Relaxed point defects in Ag2HgSiSe3S (Cm)

Each is one defect in a periodic cell, named by the atoms that it adds and removes. Nearby atoms may have rearranged, and its site needn't be the most stable one. Unless it was free, the lattice is the bulk crystal's, which may come from another functional.

One S vacancy (Ag16Hg8S7Se24Si8), relaxed in r2SCAN+rVV10:
63
Lattice="-8.2331 -8.0918 -0.032 -8.2331 8.0918 -0.032 24.578 0 -11.5497" pbc="T T T"
Ag 16.17 -1.916 -11.556
Ag 16.17 1.916 -11.556
Ag 16.203 -6.753 -10.891
Ag 16.203 6.753 -10.891
Se 12.83 0 -10.402
Se 20.874 0 -10.435
Se 16.781 -4.206 -10.294
Se 16.781 4.206 -10.294
S 12.132 -3.987 -9.998
S 16.343 0 -9.961
S 12.132 3.987 -9.998
Si 6.396 0 -9.309
Si 10.357 -3.993 -8.873
Si 14.545 0 -8.861
Si 10.357 3.993 -8.873
Hg 2.435 0 -8.771
Hg 6.418 -4.102 -8.695
Hg 10.887 0 -8.695
Hg 6.418 4.102 -8.695
Se 6.043 -1.693 -7.688
Se 6.043 1.693 -7.688
Se 1.951 -2.304 -7.477
Se 10.119 -2.188 -7.454
Se 10.119 2.188 -7.454
Se 1.951 2.304 -7.477
Se 6.044 -6.343 -7.418
Se 6.044 6.343 -7.418
Ag 7.86 -2.196 -5.92
Ag 4.011 -1.59 -5.927
Ag 4.011 1.59 -5.927
Ag 7.86 2.196 -5.92
Ag 3.865 -6.161 -5.786
Ag -0.159 -2.245 -5.846
Ag -0.159 2.245 -5.846
Ag 3.865 6.161 -5.786
Se 4.462 -3.929 -4.479
Se 0.296 0 -4.487
Se 8.655 0 -4.529
Se 4.462 3.929 -4.479
S -0.196 -4.125 -4.222
S -4.257 0 -4.216
S -0.196 4.125 -4.222
S 3.876 0 -3.997
Si -1.961 -4.052 -3.059
Si -6.052 0 -3.096
Si -1.961 4.052 -3.059
Si 2.026 0 -2.975
Hg -5.898 -4.119 -2.92
Hg -9.84 0 -2.924
Hg -5.898 4.119 -2.92
Hg -1.841 0 -2.841
Se -10.404 -2.245 -1.657
Se -6.286 -1.79 -1.673
Se -6.286 1.79 -1.673
Se -10.404 2.245 -1.657
Se -1.985 -2.32 -1.565
Se -1.985 2.32 -1.565
Se -6.538 -6.331 -1.55
Se -6.538 6.331 -1.55
Ag -4.224 -2.323 -0.169
Ag -12.648 -2.239 -0.214
Ag -12.648 2.239 -0.214
Ag -4.224 2.323 -0.169

Pd in place of one Ag atom (Ag11Hg6PdS6Se18Si6, charge +1), loosely relaxed in r2SCAN+rVV10:
48
Lattice="-8.1724 4.0459 5.7908 -4.1772 8.0918 -5.8388 -4.1772 -8.0918 -5.8388" pbc="T T T"
S -8.576 0.119 -9.715
Se -10.616 1.872 -7.465
Se -6.448 -2.223 -7.424
Se -6.355 2.234 -7.445
Ag -8.69 -2.262 -5.899
Ag -12.795 1.932 -5.93
Ag -8.577 2.177 -5.894
Ag -8.309 5.926 -5.904
Ag -4.42 -2.001 -5.803
Ag -4.383 1.916 -5.751
Se -3.723 -4.326 -4.652
Se -7.858 -0.039 -4.575
Se -11.91 4.072 -4.572
Se -8.005 8.217 -4.592
Se -3.77 4.195 -4.547
S -4.289 -0.058 -4.262
S -8.405 4.044 -4.256
S -12.578 0.147 -4.226
S -8.507 -3.984 -4.147
Hg -10.198 7.949 -3.168
Si -14.334 0.043 -3.06
Si -6.068 -0.013 -3.106
Hg -10.019 0.129 -3.073
Hg -5.956 4.035 -3.078
Si -10.156 4.052 -3.071
Hg -5.833 -4.036 -3.05
Si -6.337 8.152 -3.016
Hg -13.828 4.025 -2.822
Se -10.526 10.323 -1.783
Se -10.468 -2.161 -1.712
Se -6.185 -1.81 -1.677
Se -6.194 1.772 -1.676
Se -6.454 6.306 -1.686
Se -2.013 -2.329 -1.646
Se -10.406 2.286 -1.628
Se -10.426 5.821 -1.637
Se -1.922 2.338 -1.538
Ag -8.382 -1.898 -0.218
Ag -4.154 2.449 -0.153
Ag -8.334 1.833 -0.12
Ag -8.506 6.357 0.041
Ag -12.119 10.715 0.14
Pd -11.926 -2.613 0.196
Se -7.918 4.066 1.253
S -8.407 -0.07 1.481
Si -10.12 -0.065 2.719
Si -6.164 4.088 2.723
Hg -10.028 4.09 2.916

Pd in place of one Ag atom (Ag11Hg6PdS6Se18Si6, charge -1), loosely relaxed in r2SCAN+rVV10:
48
Lattice="-8.1724 4.0459 5.7908 -4.1772 8.0918 -5.8388 -4.1772 -8.0918 -5.8388" pbc="T T T"
S -8.429 0.012 -10.057
Si -10.223 0.012 -8.956
Se -10.514 1.795 -7.539
Se -6.281 -2.205 -7.445
Se -6.264 2.25 -7.438
Pd -4.671 -6.662 -6.063
Ag -4.416 6.44 -6.089
Ag -8.498 2.32 -5.988
Ag -8.492 -2.162 -5.94
Ag -8.593 5.756 -5.892
Ag -12.578 1.802 -5.771
Ag -4.351 1.859 -5.669
Ag -4.414 -2.013 -5.578
Se -3.712 -4.367 -4.638
Se -7.841 0.068 -4.57
Se -11.958 4.122 -4.624
Se -3.729 4.2 -4.571
Se -7.803 8.047 -4.631
S -8.349 -3.963 -4.219
S -12.53 -0.066 -4.172
S -8.419 4.009 -4.159
S -4.233 -0.035 -4.101
Si -10.13 -4.048 -3.108
Si -14.329 0.04 -3.082
Si -6.059 0.006 -3.099
Si -10.231 4.028 -3.089
Hg -5.765 -4.028 -3.042
Hg -14.06 4.063 -3.008
Hg -5.8 4.067 -2.966
Hg -9.873 8.017 -3.01
Hg -9.867 -0.063 -2.883
Se -10.58 -2.299 -1.654
Se -2.317 -2.307 -1.729
Se -6.362 -1.798 -1.69
Se -6.335 1.793 -1.662
Se -10.562 2.244 -1.692
Se -10.457 5.813 -1.658
Se -6.344 6.33 -1.666
Se -10.307 10.314 -1.697
Se -2.353 2.361 -1.622
Ag -8.571 -1.696 -0.136
Ag -8.563 1.723 -0.15
Ag -8.503 6.194 0.01
Ag -4.454 2.226 0.073
Se -7.732 3.94 1.259
S -8.342 0.016 1.637
Si -10.163 -0.044 2.701
Hg -9.42 4.11 3.265

Pd in place of one Ag atom (Ag11Hg6PdS6Se18Si6, atomic moments summing to 0.8 μB), loosely relaxed in r2SCAN+rVV10:
48
Lattice="-8.1724 4.0459 5.7908 -4.1772 8.0918 -5.8388 -4.1772 -8.0918 -5.8388" pbc="T T T"
S -8.515 0.057 -9.783
Se -10.603 1.845 -7.462
Se -6.406 -2.225 -7.416
Se -6.341 2.26 -7.432
Ag -8.62 -2.215 -5.885
Ag -12.772 1.895 -5.878
Ag -8.57 2.241 -5.918
Ag -8.415 5.874 -5.878
Ag -4.4 -1.983 -5.767
Ag -4.316 6.625 -5.84
Ag -4.375 1.937 -5.733
Se -3.725 -4.278 -4.615
Se -7.821 0.018 -4.59
Se -11.951 4.094 -4.581
Se -7.89 8.147 -4.584
Se -3.749 4.196 -4.522
S -8.439 -4.015 -4.205
S -4.257 -0.03 -4.244
S -12.547 0.099 -4.211
S -8.403 4.038 -4.209
Si -14.314 0.04 -3.06
Si -6.046 -0.003 -3.111
Si -10.188 4.061 -3.087
Hg -10.065 8.053 -3.096
Hg -5.83 -4.063 -3.047
Hg -9.944 0.042 -3.02
Hg -5.891 4.075 -2.996
Si -6.22 8.115 -2.994
Hg -13.914 4.049 -2.865
Se -2.14 -2.29 -1.693
Se -10.448 -2.236 -1.727
Se -6.229 -1.804 -1.697
Se -6.219 1.768 -1.665
Se -10.443 2.276 -1.67
Se -10.463 5.841 -1.669
Se -10.492 10.35 -1.735
Se -6.445 6.304 -1.616
Se -1.942 2.338 -1.516
Ag -8.407 -1.811 -0.187
Ag -8.401 1.824 -0.131
Ag -4.172 2.327 -0.133
Ag -8.578 6.33 0.041
Pd -12.163 -2.575 0.086
Se -7.852 4.053 1.228
S -8.358 -0.024 1.534
Si -10.112 -0.055 2.706
Si -6.078 4.051 2.696
Hg -9.955 4.128 2.878
